Relaxed point defects in Cd4Mg12Se15 (I-43m)

Each is one defect in a periodic cell, named by the atoms that it adds and removes. Nearby atoms may have rearranged, and its site needn't be the most stable one. Unless it was free, the lattice is the bulk crystal's, which may come from another functional.

One Cd vacancy (Cd7Mg24Se30), relaxed in r2SCAN:
61
Lattice="0 0 -11.7653 0 11.7653 0 11.7653 11.7653 -11.7653" pbc="T T T"
Mg 10.385 16.167 -21.901
Cd 10.002 10.002 -21.681
Se 8.772 11.885 -20.481
Se 8.788 17.678 -20.519
Mg 7.327 10.305 -19.062
Mg 10.385 13.395 -19.129
Mg 10.305 19.092 -19.062
Cd 7.081 16.483 -18.813
Se 8.754 8.754 -17.636
Se 8.788 14.777 -17.618
Cd 6.989 6.989 -16.542
Cd 4.718 4.718 -16.45
Mg 10.281 10.281 -16.251
Mg 4.468 10.305 -16.204
Mg 7.318 13.263 -16.213
Mg 10.305 16.234 -16.204
Se 5.895 8.754 -14.776
Se 3.049 11.885 -14.758
Se 8.754 17.66 -14.776
Se 3.011 5.913 -14.743
Se 8.782 11.708 -14.749
Se 5.913 14.777 -14.743
Se 11.708 20.547 -14.749
Cd 1.85 10.002 -13.529
Cd 10.002 13.615 -13.529
Mg 4.468 7.327 -13.226
Mg 7.279 10.281 -13.25
Mg 7.327 16.234 -13.226
Mg 10.281 19.045 -13.25
Mg 1.63 4.402 -13.145
Mg 4.402 13.395 -13.145
Se 0.014 5.88 -11.752
Se 8.782 8.782 -11.823
Se 5.88 11.779 -11.752
Se 2.835 2.835 -11.659
Se 5.854 5.854 -11.714
Se 3.049 8.772 -11.646
Se 8.772 14.815 -11.646
Mg 4.316 4.316 -10.31
Mg 7.318 7.318 -10.268
Mg 1.525 7.276 -10.241
Mg 7.276 13.29 -10.241
Mg 4.402 10.385 -10.135
Se 0.106 2.835 -8.93
Se 2.835 11.872 -8.93
Se 5.913 8.788 -8.754
Se 3.035 5.874 -8.73
Se 0.119 8.772 -8.716
Se 5.874 14.8 -8.73
Mg 1.456 4.316 -7.449
Mg 1.63 10.385 -7.363
Mg 4.316 13.221 -7.449
Cd 4.718 7.081 -7.047
Se 0.014 0.014 -5.885
Se 3.035 3.035 -5.891
Se 0.051 5.854 -5.912
Se 3.011 8.788 -5.853
Se 5.854 11.816 -5.912
Mg 1.525 1.525 -4.489
Mg 1.498 7.318 -4.447
Se 0.119 3.049 -2.993
